Relaxed structures from a DFT study of the (11-23) twin boundary in corundum Al2O3

They can include metastable forms and reference structures, such as a clean host or a free molecule. Learned potentials proposed many of the starting structures, and made any amorphous part.

One form of the boundary (64 Al and 96 O atoms), relaxed in r2SCAN:
160
Lattice="8.2437 0 0 -1.3739 4.9424 0 -1.5205 -2.9526 33.7071" pbc="T T T"
Al 6.182 2.256 0.114
O 6.182 4.122 0.758
Al 3.438 0.785 0.929
O 0.799 4.218 0.927
O 3.325 4.213 0.926
Al 0.686 0.363 1.156
O -0.578 1.873 1.157
O 1.951 1.874 1.162
O 4.813 1.963 1.331
Al 4.808 3.821 1.967
Al 2.063 3.402 2.208
O 3.441 0.325 2.841
O 0.563 0.43 3.004
O 6.296 0.417 3.022
Al -0.684 1.933 3.008
Al 4.813 1.505 3.264
O 3.559 3.019 3.251
O 6.072 3.01 3.253
O 0.674 3.116 3.403
Al 2.056 0.045 4.037
Al 6.161 4.553 4.278
O -0.682 1.455 4.988
O 2.171 1.594 5.041
O 4.714 1.544 5.131
Al 3.426 3.068 5.109
Al 0.682 2.661 5.339
O -0.59 4.166 5.28
O 1.937 4.157 5.314
O 4.82 4.245 5.521
Al 6.188 1.135 6.214
Al 3.451 0.732 6.372
O 3.43 2.586 7.02
Al 0.756 -0.578 7.066
O 6.286 2.707 7.215
O 0.506 2.837 7.243
O 2.015 0.559 7.41
Al 4.788 3.731 7.44
O 4.866 0.213 7.455
O 7.444 0.271 7.562
Al 2.014 2.2 8.196
Al -0.829 2.242 8.593
Al 4.586 -0.017 9.333
O 0.571 1.417 9.419
O 4.733 3.74 9.372
O 6.106 1.323 9.525
O 3.388 1.381 9.494
O 2.084 3.502 9.583
O -0.908 3.692 9.643
Al 7.479 0.059 9.721
Al 1.966 1.741 10.618
Al 4.749 2.231 10.574
O 4.714 0.299 11.31
O -0.661 0.15 11.546
Al -0.724 3.618 11.498
O 1.888 0.175 11.553
O 3.267 2.6 11.749
Al 3.396 -0.86 11.779
O 0.754 2.556 11.796
O 6.097 2.475 11.89
Al 6.076 0.612 12.528
Al 0.594 0.985 12.835
O 0.62 -0.848 13.455
O 3.481 -0.926 13.62
O 5.993 -0.919 13.605
Al 3.368 2.507 13.609
O -0.885 1.416 13.833
O 4.843 1.416 13.827
Al 6.104 2.932 13.827
O 1.99 1.319 14.011
Al 1.994 -0.548 14.661
Al 4.743 -0.115 14.883
O 3.366 2.957 15.526
Al -0.765 1.359 15.691
O 0.503 2.865 15.696
O 6.219 2.867 15.689
O 0.724 0.269 15.927
O 3.253 0.267 15.929
Al 1.989 1.779 15.927
O 6.111 0.175 16.097
Al 4.738 3.253 16.736
Al 0.611 -1.263 16.971
O -0.762 1.814 17.61
Al 3.36 0.211 17.78
O 2.096 1.723 17.778
O 4.626 1.721 17.78
O -0.869 -0.877 18.018
O 4.846 -0.875 18.011
Al 6.114 0.63 18.016
O 1.984 -0.968 18.181
Al 0.606 2.105 18.824
Al 3.355 2.538 19.046
O 3.359 0.671 19.696
Al -0.755 -0.942 19.88
O 0.506 0.574 19.88
O 6.234 0.574 19.874
Al 1.981 -0.517 20.098
O -0.644 2.909 20.102
O 1.868 2.916 20.087
O 4.73 2.838 20.253
Al 4.755 1.005 20.872
Al -0.727 1.378 21.179
O -0.748 -0.485 21.817
O 4.595 -0.566 21.911
Al 1.954 2.85 21.928
O 2.082 -0.61 21.958
Al 6.073 -1.629 22.209
O 3.461 1.815 22.154
O 6.01 1.839 22.161
O 0.636 1.69 22.397
Al 0.601 -0.242 23.133
Al 3.383 0.249 23.089
Al -2.129 1.931 23.987
O 6.258 -1.702 24.064
O 3.265 -1.512 24.124
O 1.961 0.609 24.213
O -0.757 0.666 24.182
O 0.616 -1.751 24.335
O 4.778 0.573 24.288
Al 0.763 2.006 24.374
Al 6.178 -0.252 25.114
Al 3.335 -0.211 25.511
O -2.095 1.718 26.145
Al 0.562 -1.741 26.267
O 3.334 1.431 26.297
O 0.483 1.777 26.252
O 4.844 -0.847 26.464
O -0.937 -0.718 26.492
Al 4.593 2.568 26.641
O 1.919 -0.596 26.687
Al 1.899 1.258 27.335
Al -0.839 0.855 27.493
O 0.529 -2.255 28.186
O 3.412 -2.167 28.393
O 5.939 -2.176 28.427
Al 4.667 -0.671 28.368
Al 1.923 -1.078 28.598
O 0.635 0.446 28.576
O 3.179 0.396 28.667
O 6.032 0.535 28.719
Al -0.812 -2.563 29.429
Al 3.293 1.945 29.67
O 4.676 -1.126 30.304
Al 0.537 0.485 30.443
O -0.723 -1.02 30.455
O 1.79 -1.03 30.456
Al 6.034 0.057 30.7
O -0.946 1.573 30.685
O 4.787 1.56 30.703
O 1.908 1.665 30.866
Al 3.286 -1.412 31.499
Al 0.541 -1.832 31.74
O 0.537 0.026 32.376
O 3.398 0.116 32.545
O 5.927 0.117 32.55
Al 4.663 1.627 32.551
O 2.025 -2.223 32.781
O 4.55 -2.229 32.781
Al 1.911 1.205 32.779
O -0.833 -2.132 32.949
Al -0.833 -0.266 33.593

One form of the boundary (64 Al and 96 O atoms), relaxed in r2SCAN:
160
Lattice="8.2437 0 0 -1.3739 4.9424 0 2.7141 0.3444 33.6844" pbc="T T T"
O -0.111 1.3 0.115
O 5.606 1.3 0.117
Al 5.491 4.727 0.111
O 2.751 1.394 0.287
Al 2.749 3.25 0.925
Al -0.004 2.834 1.153
O 0.001 4.698 1.798
Al 5.494 1.354 1.969
O 2.862 4.787 1.972
O 5.383 4.791 1.965
Al 2.752 0.927 2.23
O 1.481 2.438 2.194
O 4.009 2.439 2.212
O 6.867 2.532 2.369
Al 6.867 4.403 3.012
Al 4.126 3.982 3.243
O 5.506 0.878 3.922
Al 1.341 2.499 4.021
O 0.107 0.996 4.061
O 2.628 1.001 4.096
Al 6.87 2.089 4.283
O -0.105 3.62 4.254
O 5.601 3.596 4.277
O 2.72 3.698 4.421
Al 4.162 0.622 5.173
Al 1.323 0.18 5.356
O 1.337 2.03 6.024
O 4.196 2.131 6.084
O 6.835 2.273 6.074
Al 5.506 3.474 6.145
Al 2.763 3.139 6.181
O 1.451 4.602 6.372
O 3.985 4.531 6.509
O 6.807 4.845 6.63
Al 8.09 1.813 7.205
Al 1.299 4.599 8.137
Al 4.092 4.671 8.325
O 1.363 0.963 8.393
O 4.034 0.983 8.518
O 6.817 1.041 8.452
O -0.035 3.354 8.549
O 5.459 3.424 8.483
O 2.674 3.422 8.599
Al 6.813 4.657 8.57
Al 2.654 1.749 9.428
Al 5.481 1.942 9.554
O 4.093 5.032 10.317
O 1.24 4.872 10.425
Al -0.022 3.343 10.478
O 6.956 4.799 10.465
O 1.477 2.327 10.732
O 3.971 2.401 10.676
Al 2.764 3.919 10.794
O 6.844 2.199 10.854
Al 6.858 0.347 11.479
Al 1.353 0.738 11.72
O -0.01 3.842 12.394
Al 4.107 2.258 12.543
O 2.84 3.778 12.592
O 5.359 3.766 12.556
O 5.585 1.17 12.787
O 8.118 1.153 12.767
Al 6.842 2.67 12.777
O 2.733 1.066 12.932
Al 1.347 4.152 13.615
Al 4.109 4.583 13.835
O 4.104 2.711 14.472
Al 8.229 1.106 14.627
O 1.247 2.613 14.64
O 6.966 2.613 14.633
Al 2.736 1.533 14.874
O 0.096 4.96 14.872
O 2.617 4.967 14.88
O 5.483 4.868 15.042
Al 5.479 3 15.681
Al 8.225 3.423 15.918
O 8.228 1.564 16.555
O 2.842 1.475 16.728
O 5.368 1.472 16.726
Al 2.729 4.904 16.731
Al 6.855 0.383 16.954
O 4.216 3.815 16.958
O 6.742 3.812 16.957
O 1.355 3.722 17.129
Al 1.359 1.864 17.766
Al 4.104 2.287 18.004
O 4.101 0.419 18.643
O 6.967 0.32 18.804
O 9.488 0.327 18.812
Al 6.848 3.754 18.811
O 8.337 2.674 19.045
O 2.618 2.674 19.051
Al 1.355 4.181 19.057
O 5.48 2.576 19.212
Al 5.475 0.704 19.849
Al 8.237 1.135 20.069
O 6.851 4.221 20.752
Al 2.742 2.617 20.907
O 1.466 4.134 20.918
O 3.999 4.117 20.898
O 4.224 1.521 21.128
O 6.744 1.509 21.093
Al 5.476 3.029 21.142
O 9.594 1.445 21.29
Al 8.231 4.549 21.965
Al 2.725 4.94 22.206
O 2.74 3.088 22.831
Al 6.82 1.368 22.89
O 5.613 2.886 23.009
O 8.107 2.959 22.952
O 2.628 0.487 23.219
Al 9.606 1.944 23.207
O 8.344 0.415 23.259
O 5.491 0.255 23.367
Al 4.103 3.345 24.13
Al 6.93 3.537 24.257
Al 2.771 0.63 25.114
O 6.91 1.865 25.086
O 9.619 1.933 25.136
O 4.125 1.863 25.202
O 2.767 4.246 25.233
O 5.55 4.304 25.167
O 8.221 4.324 25.292
Al 5.492 0.616 25.359
Al 8.285 0.688 25.547
Al 1.494 3.474 26.479
O 2.776 0.442 27.055
O 5.599 0.756 27.175
O 8.132 0.685 27.312
Al 4.078 1.813 27.54
Al 6.821 2.148 27.504
O 2.749 3.014 27.61
O 5.388 3.155 27.601
O 8.247 3.257 27.661
Al 8.261 5.107 28.329
Al 5.421 4.665 28.511
O 6.863 1.589 29.264
O 3.983 1.691 29.408
O 9.689 1.666 29.431
Al 2.714 3.198 29.402
O 6.956 4.285 29.589
O 9.477 4.29 29.624
Al 8.243 2.788 29.663
O 4.077 4.409 29.762
Al 5.458 1.305 30.441
Al 2.717 0.884 30.673
O 2.716 2.755 31.316
O 5.575 2.848 31.472
O 8.102 2.849 31.49
Al 6.832 4.36 31.454
O 4.201 0.496 31.719
O 6.722 0.499 31.712
Al 4.09 3.933 31.716
O 9.583 0.589 31.887
Al 9.588 2.453 32.532
Al 6.835 2.037 32.759
O 6.832 3.893 33.398
Al 4.092 0.56 33.574
O 3.978 3.986 33.568
O 9.695 3.987 33.57

One form of the boundary (60 Al and 90 O atoms), relaxed in r2SCAN:
150
Lattice="8.2437 0 0 -1.3739 4.9424 0 -4.1228 1.1452 31.7323" pbc="T T T"
Al 6.183 2.262 0.113
O -0.798 3.77 0.114
O 4.922 3.776 0.111
O 2.058 3.865 0.286
Al 3.434 0.781 0.924
Al 0.695 0.354 1.163
O 0.689 2.222 1.807
O 3.544 2.324 1.955
O 6.072 2.324 1.963
Al 4.806 3.831 1.964
Al 2.055 3.409 2.214
O 0.799 4.909 2.219
O 3.321 4.915 2.199
O 6.191 5.003 2.369
Al -0.683 1.938 3.009
Al 4.785 1.512 3.226
O 4.805 3.373 3.894
O -0.57 3.453 4.087
O 1.94 3.457 4.081
Al 0.72 4.981 4.098
O 6.294 1.119 4.233
O 0.576 1.105 4.307
Al 6.197 4.544 4.261
O 3.425 1.234 4.429
Al 3.406 3.01 5.1
Al 0.697 2.619 5.376
Al 6.143 1.206 6.015
O 0.705 4.507 6.03
O 6.055 4.638 6.14
O 3.543 4.659 6.13
O 4.699 2.245 6.357
O 2.147 2.216 6.453
O -0.747 2.311 6.539
Al 3.418 0.747 6.655
Al -0.675 4.216 7.173
Al 4.761 3.842 7.266
O 6.261 0.57 8.453
O 0.671 0.667 8.455
O 3.223 0.851 8.455
Al -0.729 1.841 8.454
Al 2.094 2.351 8.455
O 0.462 3.303 8.455
O 3.523 3.416 8.455
O 6.227 3.374 8.455
Al 4.761 3.84 9.644
Al -0.675 4.215 9.735
Al 3.418 0.747 10.256
O -0.747 2.31 10.371
O 2.147 2.216 10.457
O 4.699 2.244 10.553
O -2.189 4.637 10.769
O 3.542 4.658 10.78
Al 6.143 1.205 10.894
O 0.704 4.507 10.879
Al 0.697 2.618 11.533
Al 3.406 3.01 11.81
O 3.425 1.233 12.48
O 0.576 1.105 12.602
Al -2.048 4.544 12.648
O 6.294 1.118 12.676
O -0.57 3.454 12.823
O 1.939 3.457 12.828
Al 0.719 4.981 12.811
O 4.805 3.373 13.016
Al 4.784 1.508 13.685
Al -0.682 1.938 13.899
O -2.052 5.002 14.54
Al 2.054 3.41 14.696
O 0.8 4.911 14.694
O 3.318 4.914 14.714
O -2.173 2.319 14.943
Al 4.805 3.829 14.943
O 3.541 2.324 14.953
O 0.693 2.221 15.101
Al -0.677 5.302 15.742
Al 3.423 0.785 15.99
O 2.054 3.867 16.631
Al -2.058 2.258 16.79
O -0.794 3.764 16.779
O 4.92 3.768 16.79
O -0.571 1.174 17.019
O 1.947 1.177 17.039
Al 0.692 2.678 17.036
O 4.799 1.086 17.193
Al 3.429 4.15 17.833
Al -2.038 4.579 18.047
O -2.058 2.715 18.716
Al 2.028 1.107 18.922
O 0.807 2.63 18.904
O 3.317 2.634 18.909
Al 4.794 1.544 19.084
O -3.547 4.97 19.057
O 2.171 4.983 19.13
O -0.678 4.855 19.252
Al -0.659 3.078 19.922
Al 2.05 3.469 20.199
Al -3.396 4.883 20.838
O 2.043 1.581 20.853
O -0.795 1.43 20.953
O 4.936 1.45 20.963
O -1.952 3.844 21.179
O 0.6 3.872 21.276
O 3.494 3.777 21.362
Al -0.671 5.341 21.477
Al 3.422 1.873 21.997
Al -2.014 2.247 22.088
O -3.48 2.714 23.277
O -0.776 2.671 23.278
O 2.285 2.784 23.278
Al 0.653 3.737 23.277
Al 3.476 4.247 23.278
O -0.476 5.236 23.277
O 2.076 5.421 23.278
O -3.515 5.518 23.279
Al -2.014 2.246 24.467
Al 3.422 1.872 24.559
Al -0.671 5.34 25.078
O 3.494 3.777 25.193
O 0.6 3.872 25.279
O -1.952 3.842 25.375
O -3.308 1.449 25.592
O -0.796 1.429 25.603
O 2.042 1.58 25.702
Al -3.396 4.882 25.717
Al 2.05 3.469 26.357
Al -0.659 3.077 26.633
O -0.678 4.854 27.303
O 2.171 4.982 27.426
Al -3.45 1.543 27.471
O -3.547 4.969 27.499
Al 2.027 1.106 27.634
O 3.317 2.634 27.645
O 0.807 2.631 27.651
O -2.058 2.714 27.839
Al -2.038 4.576 28.506
Al 3.43 4.149 28.723
O -3.444 1.085 29.364
O -0.574 1.173 29.533
O 1.948 1.179 29.513
Al 0.692 2.679 29.518
Al -2.059 2.256 29.769
O -3.325 3.763 29.769
O -0.797 3.763 29.777
O 2.058 3.865 29.926
Al 2.052 5.734 30.569
Al -0.687 5.307 30.808
O 0.689 2.223 31.446
O -2.175 2.312 31.621
O 3.544 2.317 31.618
Al -3.436 3.826 31.619
